Relaxed point defects in TeMgBa2O6 (Fm-3m)

Each is one defect in a periodic cell, named by the atoms that it adds and removes. Nearby atoms may have rearranged, and its site needn't be the most stable one. Unless it was free, the lattice is the bulk crystal's, which may come from another functional.

One Ba vacancy (Ba11Mg6O36Te6, charge -2), loosely relaxed in r2SCAN:
59
Lattice="8.1375 4.0687 -4.0687 4.0687 -8.1375 -4.0687 -4.0687 -4.0687 -8.1375" pbc="T T T"
Ba 6.139 -6.1 -14.246
O 2.142 -8.085 -12.263
Te 4.062 -8.144 -12.203
O 6.016 -8.123 -12.225
O 4.082 -6.188 -12.223
O 8.085 -5.987 -12.157
Mg 4.077 -4.066 -12.225
O 6.19 -4.047 -12.194
O 4.051 -1.944 -12.229
O 4.117 -8.086 -10.284
O -0.005 -4.067 -10.276
O 8.121 -4.049 -10.264
O 4.016 -0.051 -10.293
Ba 2.022 -6.144 -10.168
Ba 6.101 -6.101 -10.184
Ba 2.034 -2.027 -10.18
Ba 6.107 -1.982 -10.186
O -0.051 -8.079 -10.067
O 4.068 -4.065 -10.081
Mg 3.996 -8.209 -8.209
O -2.143 -4.115 -8.191
O 10.259 -4.081 -8.164
O 0.048 -1.926 -8.195
Mg 4.132 0.078 -8.217
Te 0.005 -8.136 -8.149
O 1.923 -8.084 -8.095
O -0.015 -6.184 -8.129
O 8.138 -6.199 -8.146
O 4.063 -6.003 -8.144
O 2.127 -4.06 -8.146
Te 4.066 -4.067 -8.141
O 6.006 -4.068 -8.141
Mg 8.147 -4.056 -8.147
Mg -0.072 -4.005 -8.071
O 4.072 -2.129 -8.148
O 8.147 -1.941 -8.13
O 6.21 -0.046 -8.097
O 4.069 -4.065 -6.204
O 8.146 -0.011 -6.2
Ba 6.108 2.043 -6.161
Ba 2.035 -6.101 -6.107
Ba 6.087 -6.113 -6.068
Ba 2 -2.032 -6.109
Ba 6.111 -2.032 -6.109
O 4.055 -8.15 -6.026
O 0.051 -4.114 -6.002
O 8.151 -4.055 -6.021
O 4.071 0.003 -6.014
Te 4.075 -8.129 -4.075
O 4.021 -6.21 -4.127
Te -0.007 -4.057 -4.085
O 1.945 -4.082 -4.06
O 4.068 -1.939 -4.074
O 2.126 0.004 -4.081
Te 4.064 -0.002 -4.076
O 6.004 -0.003 -4.074
Mg 4.128 -4.139 -4.002
O 0.049 -2.141 -4.032
Ba 2.03 -2.034 -2.042

One Te vacancy (Ba12Mg6O36Te5, charge -6), loosely relaxed in r2SCAN:
59
Lattice="8.1375 4.0687 -4.0687 4.0687 -8.1375 -4.0687 -4.0687 -4.0687 -8.1375" pbc="T T T"
Ba 6.315 -6.297 -14.455
Mg 4.115 -4.163 -12.256
O 2.148 -8.054 -12.164
Te 4.069 -8.124 -12.194
O 4.071 -6.186 -12.164
O 8.148 -5.985 -12.153
O 6.217 -4.114 -12.202
O 4.061 -2.265 -12.214
O 5.99 -8.096 -12.124
Ba 1.824 -10.388 -10.365
Ba 2.254 -1.802 -10.405
Ba 5.908 -1.805 -10.402
O 4.067 -8.094 -10.255
O 0.043 -4.11 -10.312
O 8.094 -4.064 -10.282
Ba 6.129 -6.076 -10.171
O -0.01 -8.083 -10.055
Ba 2.008 -6.102 -10.144
O 4.076 -4.107 -10.059
O 4.061 0.006 -9.943
Mg 4.023 -8.187 -8.233
O 1.922 -8.135 -8.184
O 8.096 -6.243 -8.18
O 4.061 -5.989 -8.177
Mg 8.026 -4.055 -8.153
Te 0 -8.132 -8.134
O 0.046 -6.212 -8.132
O -1.792 -4.06 -8.149
Mg 0.112 -4.082 -8.125
O 2.139 -4.06 -8.148
Te 4.069 -4.069 -8.138
O 5.999 -4.078 -8.131
O 9.931 -4.076 -8.131
O 4.076 -2.149 -8.101
O 0.043 -1.895 -8.099
O 8.093 -1.926 -8.146
O 6.216 -0.004 -8.093
Mg 4.115 0.048 -8.045
O 4.078 -8.143 -6.334
O 4.062 -4.031 -6.219
O 8.148 -0.057 -6.223
Ba 2.008 -2.063 -6.107
Ba 6.129 -2.038 -6.133
O 0.045 -4.075 -5.996
O 8.095 -4.028 -5.965
O 4.071 -0.044 -6.022
Ba 2.23 -6.332 -5.877
Ba 5.885 -6.332 -5.875
Ba 6.318 2.248 -5.911
O 2.148 -0.043 -4.153
O 4.078 -5.873 -4.064
Te 0 -4.074 -4.076
O 1.922 -4.025 -4.075
O -0.009 -2.153 -4.124
O 4.067 -1.952 -4.113
O 5.99 -0.085 -4.113
Te 4.069 -0.014 -4.084
Mg 4.023 -3.975 -4.021
Ba 1.822 -1.844 -1.821

One Te vacancy (Ba12Mg6O36Te5, charge -5, atomic moments summing to 0.8 μB), loosely relaxed in r2SCAN:
59
Lattice="8.1375 4.0687 -4.0687 4.0687 -8.1375 -4.0687 -4.0687 -4.0687 -8.1375" pbc="T T T"
Ba 6.305 -6.288 -14.443
O 2.147 -8.069 -12.178
Te 4.069 -8.124 -12.194
O 4.072 -6.189 -12.174
O 8.146 -5.997 -12.173
Mg 4.113 -4.162 -12.242
O 6.216 -4.111 -12.205
O 4.065 -2.241 -12.21
O 5.992 -8.109 -12.14
Ba 1.837 -10.37 -10.356
Ba 2.217 -1.842 -10.367
Ba 5.943 -1.843 -10.365
O 4.067 -8.104 -10.259
O 0.034 -4.1 -10.305
O 8.104 -4.072 -10.285
Ba 2.013 -6.105 -10.155
Ba 6.125 -6.086 -10.175
O -0.01 -8.101 -10.067
O 4.076 -4.101 -10.06
O 4.066 0.001 -9.967
Mg 4.023 -8.172 -8.232
O 1.92 -8.136 -8.182
O 8.105 -6.236 -8.17
O 4.061 -5.99 -8.17
Mg 8.023 -4.056 -8.153
Te -0.001 -8.14 -8.142
O 0.033 -6.214 -8.141
O -1.809 -4.064 -8.144
Mg 0.115 -4.082 -8.125
O 2.138 -4.06 -8.146
Te 4.069 -4.069 -8.139
O 5.999 -4.077 -8.132
O 9.947 -4.074 -8.134
O 4.077 -2.148 -8.108
O 0.034 -1.901 -8.109
O 8.105 -1.924 -8.137
O 6.218 -0.003 -8.095
Mg 4.115 0.034 -8.046
O 4.072 -8.14 -6.311
O 4.062 -4.037 -6.218
O 8.148 -0.037 -6.211
Ba 2.012 -2.053 -6.102
Ba 6.126 -2.034 -6.122
O 0.033 -4.066 -5.993
O 8.105 -4.039 -5.972
O 4.072 -0.035 -6.019
Ba 2.196 -6.293 -5.914
Ba 5.92 -6.297 -5.912
Ba 6.302 2.231 -5.922
O 4.073 -5.897 -4.068
Te 0.002 -4.067 -4.068
O 1.923 -4.027 -4.072
O -0.008 -2.141 -4.105
O 4.066 -1.949 -4.104
O 5.991 -0.07 -4.1
O 2.146 -0.03 -4.138
Te 4.069 -0.013 -4.083
Mg 4.025 -3.976 -4.036
Ba 1.834 -1.849 -1.834

One interstitial Ba atom (Ba13Mg6O36Te6, charge +2), loosely relaxed in r2SCAN:
61
Lattice="8.1375 4.0687 -4.0687 4.0687 -8.1375 -4.0687 -4.0687 -4.0687 -8.1375" pbc="T T T"
Ba 6.143 -6.035 -14.512
O 5.943 -8.325 -12.418
O 3.916 -6.257 -12.424
O 8.308 -5.967 -12.377
O 6.242 -3.929 -12.359
Te 3.981 -8.227 -12.274
Mg 3.995 -3.976 -12.286
O 4.027 -1.967 -12.155
Te 4.051 -0.052 -12.158
O 2.081 -8.202 -12.143
Ba 6.096 -6.162 -11.443
O 4.182 -8.019 -10.327
O 8.027 -4.197 -10.286
O 0.073 -4.171 -10.18
Ba 6.112 -2.061 -10.151
O 4.062 -0.014 -10.247
Ba 2.058 -10.186 -10.142
O 0.085 -8.047 -10.086
Ba 2.116 -6.108 -10.133
Ba 2.055 -2.089 -10.141
O 4.18 -4.167 -9.959
Ba 6.195 -5.984 -8.79
Te 0.082 -8.06 -8.176
Mg 4.181 -0.087 -8.203
O 1.985 -8.091 -8.075
O -2.147 -4.122 -8.08
Mg 0.015 -4.098 -8.081
O 10.257 -4.053 -8.116
O 2.088 -4.015 -8.105
O 3.979 -2.071 -8.097
O -0.072 -1.996 -8.069
O 8.158 -1.917 -8.124
O 6.196 -0.016 -8.114
Mg 4.014 -8.208 -8.01
O 0.064 -6.17 -8.046
Te 3.978 -3.97 -8.007
Mg 8.253 -3.93 -8.033
O 8.378 -6.272 -7.92
O 3.945 -5.962 -7.884
O 5.938 -3.809 -7.909
O 8.127 0.024 -6.205
Ba 2.022 -6.064 -6.063
O 3.969 -3.988 -6.101
Ba 6.071 -1.99 -6.077
Ba 6.067 2.032 -6.073
O 8.008 -4.195 -6.039
O -0.012 -4.059 -5.973
Ba 1.996 -1.979 -6.044
O 4.054 -8.172 -5.939
O 3.96 0.119 -5.914
Ba 6.038 -6.18 -5.748
Te -0.015 -4.038 -4.058
O -0.037 -2.11 -4.058
O 4.112 -1.966 -4.063
O 4.063 -6.224 -4.029
O 1.927 -4.028 -4.047
Mg 4.07 -4.004 -4.042
Te 4.156 -0.084 -3.955
O 6.062 -0.087 -4.043
O 2.164 -0.116 -3.844
Ba 2.043 -2.037 -2.005

One interstitial Mg atom (Ba12Mg7O36Te6, charge +2), loosely relaxed in r2SCAN:
61
Lattice="8.1375 4.0687 -4.0687 4.0687 -8.1375 -4.0687 -4.0687 -4.0687 -8.1375" pbc="T T T"
Ba 6.119 -6.104 -14.299
O 4.077 -6.206 -12.259
O 8.179 -6.001 -12.265
O 6.228 -4.052 -12.269
Te 4.084 -8.155 -12.189
O 6.028 -8.169 -12.246
Mg 4.05 -4.043 -12.243
O 4.059 -1.98 -12.181
O 2.141 -8.137 -12.134
Te 4.05 -0.062 -12.144
Ba 6.141 -6.094 -10.655
O 4.133 -8.097 -10.265
O -0.008 -4.064 -10.262
O 8.134 -4.104 -10.296
Ba 2.072 -6.114 -10.163
Ba 6.135 -2.063 -10.163
O 4.05 -0.067 -10.229
Ba 2.054 -10.201 -10.086
O 0.049 -8.104 -10.08
Ba 2.03 -2.06 -10.144
O 4.115 -4.118 -10.041
Te 0.05 -8.107 -8.164
Mg 4.13 -0.06 -8.157
Mg 4.041 -8.206 -8.112
O 1.978 -8.128 -8.126
O 0.041 -6.191 -8.126
O 8.062 -6.197 -8.131
Mg 6.131 -6.121 -8.122
O 4.19 -6.047 -8.093
O 6.052 -4.185 -8.116
Mg 0.042 -4.128 -8.076
O 2.164 -4.117 -8.115
Te 4.074 -4.072 -8.112
O 10.259 -4.111 -8.114
Mg 8.202 -4.026 -8.122
O 4.124 -2.165 -8.115
O 0.024 -1.963 -8.055
O 8.152 -1.958 -8.122
O 6.216 -0.02 -8.127
Te 8.153 -0.015 -8.122
O -2.129 -4.118 -8.042
O 4.11 -4.106 -6.181
O 8.138 -0.013 -6.194
Ba 2.059 -6.121 -6.069
Ba 6.132 -2.051 -6.094
Ba 2.036 -2.045 -6.081
Ba 6.104 2.022 -6.1
O 0.03 -4.085 -5.98
O 8.105 -4.138 -5.975
O 4.064 0.007 -5.986
O 4.101 -8.139 -5.944
Ba 6.09 -6.144 -5.587
O 4.049 -1.939 -4.056
Te 4.102 -0.033 -4.055
O 6.012 0.008 -4.052
O 2.124 0.082 -4.05
O 4.057 -6.239 -3.978
O 1.952 -4.077 -4.046
Mg 4.04 -4.033 -4.013
O 0.016 -2.14 -4.05
Ba 2.035 -2.038 -2.008

One interstitial Mg atom (Ba12Mg7O36Te6, charge +1, atomic moments summing to 0.8 μB), loosely relaxed in r2SCAN:
61
Lattice="8.1375 4.0687 -4.0687 4.0687 -8.1375 -4.0687 -4.0687 -4.0687 -8.1375" pbc="T T T"
Ba 6.116 -6.106 -14.294
O 4.078 -6.192 -12.259
O 8.18 -6.004 -12.265
O 6.226 -4.051 -12.271
Te 4.085 -8.154 -12.189
O 6.043 -8.164 -12.248
Mg 4.056 -4.041 -12.239
O 4.06 -1.979 -12.183
O 2.127 -8.144 -12.13
Te 4.051 -0.061 -12.144
Ba 6.14 -6.093 -10.649
O 4.133 -8.096 -10.251
O 8.14 -4.097 -10.296
Ba 2.079 -6.104 -10.164
O -0.008 -4.056 -10.226
Ba 6.13 -2.071 -10.156
O 4.051 -0.059 -10.227
Ba 2.054 -10.2 -10.084
O 0.051 -8.111 -10.082
O 4.11 -4.113 -10.083
Ba 2.023 -2.067 -10.144
Te 0.051 -8.108 -8.165
Mg 4.125 -0.056 -8.157
Mg 4.041 -8.204 -8.112
O 1.982 -8.132 -8.127
O 0.041 -6.191 -8.125
O 8.056 -6.162 -8.136
O 4.186 -6.078 -8.104
Mg 6.122 -6.118 -8.121
O 6.082 -4.183 -8.123
Mg 0.044 -4.128 -8.071
O 2.127 -4.109 -8.113
Te 4.064 -4.064 -8.114
O 10.257 -4.106 -8.113
Mg 8.2 -4.033 -8.126
O 4.111 -2.131 -8.115
O 0.024 -1.979 -8.051
O 8.155 -1.962 -8.119
O 6.216 -0.02 -8.128
Te 8.154 -0.016 -8.12
O -2.125 -4.119 -8.038
O 8.139 -0.009 -6.19
Ba 2.072 -6.113 -6.078
O 4.102 -4.098 -6.146
Ba 6.119 -2.061 -6.093
Ba 2.051 -2.041 -6.077
Ba 6.099 2.013 -6.094
O 0.03 -4.092 -5.98
O 8.106 -4.144 -5.989
O 4.068 -0.004 -6.023
O 4.099 -8.142 -5.945
Ba 6.094 -6.145 -5.588
O 0.015 -2.138 -4.051
O 4.06 -1.97 -4.055
Te 4.107 -0.038 -4.055
O 6.043 0.007 -4.058
O 4.058 -6.235 -3.974
O 1.954 -4.082 -4.042
Mg 4.045 -4.044 -4.015
O 2.091 0.083 -4.048
Ba 2.041 -2.031 -2.016

One interstitial Te atom (Ba12Mg6O36Te7, charge +6), loosely relaxed in r2SCAN:
61
Lattice="8.1375 4.0687 -4.0687 4.0687 -8.1375 -4.0687 -4.0687 -4.0687 -8.1375" pbc="T T T"
Ba 6.1 -6.094 -14.206
O 4.079 -6.352 -12.373
O 5.921 -8.283 -12.268
Mg 4.108 -4.101 -12.293
O 2.11 -8.09 -12.177
O 8.134 -5.986 -12.218
O 6.193 -4.045 -12.241
Te 4.023 -8.237 -12.068
O 3.998 -2.079 -12.128
Te 3.973 -0.199 -12.078
Ba 6.087 -6.098 -10.463
O 8.144 -3.998 -10.344
O 4.09 -8.128 -10.193
Ba 6.121 -2.062 -10.182
O 4.04 -0.107 -10.181
O -0.007 -8.119 -10.093
Ba 2.051 -6.175 -10.126
Ba 2.234 -2.109 -10.052
Ba 1.994 -10.21 -10.042
O 4.136 -4.235 -9.994
O 8.549 -6.175 -8.548
Mg 8.42 -3.744 -8.461
Te -0.006 -8.099 -8.186
O 1.929 -8.102 -8.164
O -0.007 -6.146 -8.222
O 6.348 -4.505 -8.162
O 4.26 -2.298 -8.154
Mg 4.162 0.014 -8.177
Mg 3.963 -8.121 -8.115
O 6.389 -7.519 -8.147
Te 3.957 -4.167 -8.098
O 2.07 -4.092 -8.13
O -0.166 -1.992 -8.098
O 8.14 -1.906 -8.119
O 6.23 0.013 -8.126
O -2.228 -4.152 -8.035
Mg -0.088 -4.089 -7.985
O 10.243 -4.14 -8.033
O 4.096 -6.049 -7.949
Te 7.255 -5.904 -7.284
O 8.088 -4.542 -6.278
Ba 6.224 2.061 -6.284
O 4.067 -4.029 -6.176
Ba 6.21 -2.125 -6.207
O 8.155 0.008 -6.211
Ba 1.964 -6.065 -6.139
Ba 1.973 -2.107 -6.122
O 4.068 -0.167 -6.105
O -0.001 -4.068 -5.981
O 4.001 -8.195 -5.886
Ba 5.442 -6.109 -5.393
Te 4.252 -0.136 -4.273
O 1.938 -4.068 -4.08
Te 0.024 -4.038 -4.062
O 0.083 -2.078 -4.087
O 6.078 -0.2 -4.079
Mg 3.903 -3.914 -3.92
O 3.867 -1.891 -3.908
O 3.884 -6.279 -3.842
O 4.009 0.587 -2.341
Ba 1.949 -2.045 -1.946

One interstitial Te atom (Ba12Mg6O36Te7, charge +4), loosely relaxed in r2SCAN:
61
Lattice="8.1375 4.0687 -4.0687 4.0687 -8.1375 -4.0687 -4.0687 -4.0687 -8.1375" pbc="T T T"
Ba 6.116 -6.077 -14.481
O 6.009 -8.283 -12.353
O 3.946 -6.192 -12.371
O 8.326 -5.931 -12.395
Mg 4.022 -3.98 -12.374
O 6.247 -3.889 -12.393
Te 4.04 -8.172 -12.229
O 4.02 -1.994 -12.153
Te 4.034 -0.077 -12.167
O 2.116 -8.142 -12.129
Ba 6.16 -6.072 -11.307
O 4.198 -8.002 -10.287
O 8.077 -4.125 -10.331
O 4.037 -0.053 -10.26
Ba 2.047 -10.189 -10.151
Ba 2.11 -6.119 -10.17
O 0.038 -4.083 -10.242
Ba 6.136 -2.056 -10.212
O 0.085 -8.024 -10.121
Ba 2.023 -2.026 -10.146
O 4.24 -4.241 -9.882
Te 6.05 -6.12 -8.573
Mg 4.173 -0.064 -8.274
Te 0.09 -8.027 -8.216
O 1.998 -8.031 -8.133
O 0.08 -6.134 -8.121
O -2.155 -4.146 -8.069
Mg 0.005 -4.111 -8.051
O 2.13 -4.1 -8.104
O 10.231 -4.129 -8.12
Mg 8.236 -3.963 -8.081
O 4.144 -2.115 -8.111
O 8.113 -1.947 -8.142
O 6.187 -0.013 -8.123
Te 8.116 0.008 -8.147
Mg 3.943 -8.28 -8.017
Te 3.989 -3.976 -8.016
O -0.002 -1.967 -8.043
O 7.937 -6.142 -7.93
O 6.065 -4.255 -7.887
O 4.224 -6.081 -7.844
O 8.11 0.009 -6.232
O 4.042 -4.021 -6.139
Ba 1.969 -1.993 -6.067
Ba 6.134 -2.027 -6.097
Ba 6.062 2.053 -6.14
Ba 2.016 -6.113 -6.045
O -0.007 -4.074 -5.99
O 8.085 -4.134 -5.997
O 4.035 -8.196 -5.944
O 3.903 0.162 -5.86
Ba 6.077 -6.153 -5.613
O 1.918 -4.058 -4.072
O -0.014 -2.125 -4.079
O 4.012 -1.926 -4.072
O 6.016 0.069 -4.071
O 4.022 -6.252 -4.02
Mg 4.034 -4.031 -4.013
Te 4.148 -0.068 -3.984
O 2.042 0.163 -3.824
Ba 2.014 -2.028 -2.02

One interstitial Te atom (Ba12Mg6O36Te7, charge +3, atomic moments summing to 0.9 μB), loosely relaxed in r2SCAN:
61
Lattice="8.1375 4.0687 -4.0687 4.0687 -8.1375 -4.0687 -4.0687 -4.0687 -8.1375" pbc="T T T"
Ba 6.108 -6.07 -14.427
O 5.989 -8.293 -12.37
O 3.955 -6.203 -12.366
O 8.335 -5.914 -12.401
Mg 4.052 -3.979 -12.356
O 6.245 -3.887 -12.393
Te 4.038 -8.171 -12.231
O 4.016 -1.99 -12.153
O 2.116 -8.158 -12.129
Te 4.021 -0.074 -12.143
Ba 6.173 -6.09 -11.29
O 4.188 -8.027 -10.3
O 8.085 -4.113 -10.344
Ba 2.057 -10.189 -10.151
Ba 2.149 -6.122 -10.158
O 0.088 -4.138 -10.192
Ba 6.131 -2.067 -10.202
Ba 1.999 -2.048 -10.156
O 4.036 -0.055 -10.235
O 0.086 -8.011 -10.12
O 4.188 -4.194 -9.923
Te 6.061 -6.148 -8.557
Te 0.087 -8.024 -8.216
Mg 4.18 -0.089 -8.219
O 1.997 -8.026 -8.132
O 0.077 -6.133 -8.112
O -2.166 -4.15 -8.058
Mg 0.031 -4.111 -8.068
O 2.126 -4.082 -8.093
O 10.217 -4.117 -8.086
Mg 8.204 -3.958 -8.057
O 4.129 -2.121 -8.125
O -0.004 -1.972 -8.056
O 8.129 -1.941 -8.145
O 6.203 -0.012 -8.144
Mg 3.925 -8.254 -7.98
Te 3.992 -3.984 -8.04
O 4.18 -6.02 -7.895
O 7.868 -5.974 -7.907
O 6.003 -4.22 -7.945
O 4.035 -4.021 -6.153
O 8.12 0.013 -6.233
Ba 1.991 -1.967 -6.061
Ba 6.142 -2.044 -6.119
O 3.987 0.094 -6.056
Ba 6.035 2.042 -6.118
Ba 2.02 -6.101 -6.046
O 0.008 -4.065 -5.994
O 8.057 -4.121 -5.996
O 3.999 -8.181 -5.915
Ba 6.074 -6.172 -5.582
Te -0.013 -4.052 -4.079
O 1.925 -4.053 -4.066
O -0.018 -2.117 -4.067
O 4.108 -2.025 -4.089
O 6.112 -0.004 -4.077
O 4.015 -6.247 -3.994
Mg 4.057 -4.049 -4.019
Te 4.232 -0.15 -4.017
O 1.849 0.219 -3.775
Ba 2.03 -2.002 -2.034

O in place of one Ba atom (Ba11Mg6O37Te6, charge -2), loosely relaxed in r2SCAN:
60
Lattice="8.1375 4.0687 -4.0687 4.0687 -8.1375 -4.0687 -4.0687 -4.0687 -8.1375" pbc="T T T"
Ba 6.204 -6.152 -14.215
O 2.148 -8.079 -12.264
Te 4.058 -8.147 -12.162
O 4.087 -6.186 -12.202
Mg 4.098 -4.073 -12.219
O 6.187 -4.044 -12.172
O 4.117 -1.84 -12.19
O 5.976 -8.127 -12.08
O 8.082 -5.98 -12.088
O 4.665 0.52 -10.589
O 0.067 -4.064 -10.288
O 4.056 -8.08 -10.244
Ba 2.025 -6.143 -10.159
Ba 6.081 -6.073 -10.154
O 8.135 -4.011 -10.247
Ba 2.012 -2.058 -10.174
Ba 6.055 -1.92 -10.169
O -0.055 -8.124 -10.067
O 4.068 -4.021 -10.071
O 3.723 -0.229 -9.785
O -2.067 -4.076 -8.527
Mg 3.973 -8.226 -8.237
O -0.032 -6.183 -8.153
O 8.187 -6.18 -8.161
O 4.074 -5.98 -8.151
O 6.023 -4.043 -8.151
Mg 8.168 -4.024 -8.155
O 0.039 -1.926 -8.175
Te -0.003 -8.132 -8.135
O 1.909 -8.074 -8.099
O 2.125 -4.06 -8.134
Mg -0.068 -3.994 -8.103
Te 4.07 -4.048 -8.123
O 10.373 -4.019 -8.134
O 4.073 -2.144 -8.053
O 8.159 -1.945 -8.108
O 6.222 -0.052 -8.033
Mg 4.128 0.064 -7.936
O 4.006 -8.21 -6.187
Ba 2.001 -6.062 -6.154
Ba 6.165 -6.043 -6.156
O 4.084 -4.052 -6.199
O 8.19 0.001 -6.185
Ba 6.121 2.051 -6.16
Ba 1.991 -2.046 -6.097
Ba 6.148 -2.049 -6.086
O 0.011 -4.126 -6.002
O 8.196 -4.049 -5.998
O 4.095 0.005 -5.977
O 4.068 -6.154 -4.447
Te 4.166 -8.052 -4.31
Te 0.002 -4.069 -4.073
O 1.953 -4.1 -4.084
O 4.1 -1.932 -4.072
O 2.17 0.016 -4.078
Te 4.102 0.005 -4.064
O 6.045 0.016 -4.095
Mg 4.144 -4.149 -4.046
O 0.064 -2.156 -4.043
Ba 2.078 -2.076 -2.089

O in place of one Ba atom (Ba11Mg6O37Te6, charge -4), loosely relaxed in r2SCAN:
60
Lattice="8.1375 4.0687 -4.0687 4.0687 -8.1375 -4.0687 -4.0687 -4.0687 -8.1375" pbc="T T T"
Ba 6.255 -6.184 -14.293
Mg 4.114 -4.122 -12.254
O 4.108 -2.178 -12.29
O 2.141 -8.071 -12.24
Te 4.05 -8.146 -12.165
O 4.07 -6.19 -12.189
O 6.203 -4.101 -12.214
Te 8.136 -4.083 -12.204
O 5.97 -8.105 -12.116
O 8.084 -5.981 -12.025
O 0.096 -4.068 -10.311
O 8.057 -3.986 -10.275
Ba 2.083 -1.973 -10.301
O 4.93 0.798 -10.251
O 4.07 -8.087 -10.237
Ba 2.017 -6.157 -10.152
Ba 6.086 -6.075 -10.166
Ba 6.014 -1.855 -10.242
O -0.042 -8.117 -10.064
O 4.054 -4.081 -10.068
O 3.86 -0.149 -9.813
O -1.933 -4.08 -8.501
Mg 3.982 -8.226 -8.196
O -0.017 -6.197 -8.168
O 8.126 -6.227 -8.183
O 6.009 -4.06 -8.153
Mg 8.098 -4.01 -8.191
O 10.04 -4.037 -8.215
O 0.069 -1.918 -8.184
O 8.11 -1.933 -8.155
O 1.914 -8.085 -8.08
O 4.063 -5.986 -8.137
O 2.113 -4.064 -8.144
Te 4.058 -4.055 -8.139
Mg -0.012 -3.995 -8.114
O 4.06 -2.151 -8.115
Te 8.123 -0.001 -8.144
O 6.225 -0.062 -7.957
Mg 4.195 0.13 -7.969
O 4.081 -8.13 -6.175
O 4.075 -4.012 -6.224
O 8.224 -0.082 -6.214
Ba 1.998 -6.125 -6.09
Ba 6.143 -6.072 -6.119
Ba 6.142 -2.05 -6.11
Ba 1.976 -2.05 -6.109
Ba 6.181 2.106 -6.051
O 0.016 -4.105 -6.004
O 8.145 -4.042 -5.984
O 4.054 -0.042 -5.998
O 4.05 -6.021 -4.411
Te 4.221 -7.99 -4.187
O 1.94 -4.085 -4.104
O 4.071 -1.967 -4.074
O 2.15 -0.026 -4.081
Te 4.081 -0.027 -4.079
O 6.009 -0.047 -4.128
Mg 4.125 -4.1 -4.037
O 0.047 -2.155 -4.022
Ba 2.008 -2.081 -2.027

O in place of one Ba atom (Ba11Mg6O37Te6, charge -1, atomic moments summing to 0.9 μB), loosely relaxed in r2SCAN:
60
Lattice="8.1375 4.0687 -4.0687 4.0687 -8.1375 -4.0687 -4.0687 -4.0687 -8.1375" pbc="T T T"
Ba 6.123 -6.075 -14.227
O 2.151 -8.084 -12.269
Te 4.06 -8.151 -12.187
O 6.003 -8.122 -12.154
O 4.09 -6.19 -12.217
Mg 4.09 -4.078 -12.214
O 6.194 -4.048 -12.179
O 4.117 -1.828 -12.167
O 8.085 -5.992 -12.105
O 4.648 0.52 -10.535
O 4.1 -8.088 -10.273
O 0.04 -4.065 -10.27
O 8.149 -4.025 -10.25
Ba 2.031 -6.161 -10.167
Ba 6.085 -6.077 -10.156
Ba 1.99 -2.077 -10.179
Ba 6.137 -2.005 -10.171
O -0.056 -8.132 -10.072
O 4.069 -4.023 -10.086
O 3.793 -0.202 -9.747
O -2.097 -4.074 -8.435
Mg 3.977 -8.231 -8.261
O -0.024 -6.192 -8.151
O 8.18 -6.183 -8.15
O 4.071 -5.977 -8.158
O 6.018 -4.043 -8.16
Mg 8.163 -4.031 -8.151
O 0.047 -1.926 -8.191
Te 0.013 -8.147 -8.147
O 1.92 -8.085 -8.109
O 2.129 -4.051 -8.147
Mg -0.066 -3.992 -8.098
Te 4.07 -4.049 -8.146
O 10.383 -4.016 -8.101
O 4.076 -2.122 -8.102
O 8.155 -1.94 -8.118
O 6.21 -0.05 -8.044
Mg 4.147 0.083 -7.877
O 4.017 -8.177 -6.2
Ba 1.997 -6.05 -6.162
Ba 6.165 -6.036 -6.153
O 4.08 -4.046 -6.215
O 8.179 0.004 -6.186
Ba 6.115 2.047 -6.168
Ba 1.975 -2.047 -6.097
Ba 6.143 -2.048 -6.089
O 0.002 -4.12 -6.007
O 8.19 -4.048 -6.018
O 4.087 0 -5.959
Te 4.142 -8.071 -4.34
O 4.072 -6.169 -4.342
Te -0.012 -4.057 -4.083
O 1.945 -4.095 -4.084
O 4.095 -1.935 -4.064
O 2.162 0.012 -4.071
Te 4.09 0.002 -4.05
O 6.034 0.013 -4.077
Mg 4.149 -4.126 -4.035
O 0.056 -2.15 -4.038
Ba 2.084 -2.077 -2.091

O in place of one Ba atom (Ba11Mg6O37Te6, charge -3, atomic moments summing to 0.9 μB), loosely relaxed in r2SCAN:
60
Lattice="8.1375 4.0687 -4.0687 4.0687 -8.1375 -4.0687 -4.0687 -4.0687 -8.1375" pbc="T T T"
Ba 6.23 -6.17 -14.258
O 2.147 -8.074 -12.254
Te 4.06 -8.145 -12.165
O 4.08 -6.188 -12.2
Mg 4.103 -4.08 -12.231
O 6.194 -4.071 -12.187
Te 8.135 -4.07 -12.206
O 4.114 -2.016 -12.243
O 5.979 -8.115 -12.098
O 8.085 -5.981 -12.069
O 4.837 0.66 -10.427
O 0.083 -4.063 -10.297
O 8.103 -4.008 -10.259
O 4.065 -8.079 -10.242
Ba 2.021 -6.148 -10.155
Ba 6.085 -6.074 -10.162
Ba 2.048 -2.011 -10.223
Ba 6.036 -1.89 -10.207
O -0.052 -8.117 -10.067
O 4.06 -4.05 -10.069
O 3.796 -0.191 -9.81
O -2.006 -4.091 -8.518
Mg 3.983 -8.22 -8.219
O -0.024 -6.189 -8.158
O 8.154 -6.199 -8.166
O 6.011 -4.051 -8.152
Mg 8.142 -4.024 -8.164
O 10.194 -4.036 -8.183
O 0.055 -1.923 -8.181
O 1.912 -8.079 -8.094
O 4.069 -5.983 -8.147
O 2.118 -4.062 -8.14
Mg -0.046 -3.999 -8.109
Te 4.062 -4.049 -8.129
O 4.067 -2.144 -8.076
O 8.137 -1.94 -8.124
O 6.222 -0.056 -8.002
Mg 4.154 0.091 -7.953
O 4.038 -8.176 -6.182
O 4.08 -4.034 -6.208
O 8.199 -0.027 -6.197
Ba 2.005 -6.092 -6.124
Ba 6.137 -6.068 -6.127
Ba 1.988 -2.046 -6.104
Ba 6.146 -2.047 -6.096
Ba 6.147 2.078 -6.116
O 0.017 -4.12 -6.005
O 8.17 -4.048 -5.994
O 4.078 -0.013 -5.985
O 4.041 -6.091 -4.418
Te 4.171 -8.046 -4.24
Te -0.004 -4.068 -4.076
O 1.948 -4.089 -4.092
O 4.089 -1.947 -4.072
O 2.158 -0.001 -4.079
Te 4.091 -0.006 -4.07
O 6.03 -0.009 -4.107
Mg 4.134 -4.125 -4.041
O 0.055 -2.153 -4.038
Ba 2.046 -2.072 -2.06
